Relaxed crystal structures

MgTiAu2 (Fm-3m), relaxed in r2SCAN:
{"group": "Fm-3m", "cell": {"a": 6.494}, "sites": [["Au", "8c", 0.25, 0.25, 0.25], ["Ti", "4a", 0, 0, 0], ["Mg", "4b", 0.5, 0.5, 0.5]]}

TiAu2Cd (Fm-3m), relaxed in r2SCAN:
{"group": "Fm-3m", "cell": {"a": 6.56}, "sites": [["Au", "8c", 0.25, 0.25, 0.25], ["Ti", "4a", 0, 0, 0], ["Cd", "4b", 0.5, 0.5, 0.5]]}

Ti2WAu (Fm-3m), relaxed in r2SCAN:
{"group": "Fm-3m", "cell": {"a": 6.359}, "sites": [["Ti", "8c", 0.25, 0.25, 0.25], ["Au", "4a", 0, 0, 0], ["W", "4b", 0.5, 0.5, 0.5]]}

Ti2PtAu (I4/mmm), relaxed in r2SCAN:
{"group": "I4/mmm", "cell": {"a": 4.018, "c": 7.944}, "sites": [["Ti", "4d", 0, 0.5, 0.25], ["Pt", "2a", 0, 0, 0], ["Au", "2b", 0, 0, 0.5]]}

MgNbAu2 (Fm-3m), relaxed in r2SCAN:
{"group": "Fm-3m", "cell": {"a": 6.565}, "sites": [["Au", "8c", 0.25, 0.25, 0.25], ["Nb", "4a", 0, 0, 0], ["Mg", "4b", 0.5, 0.5, 0.5]]}
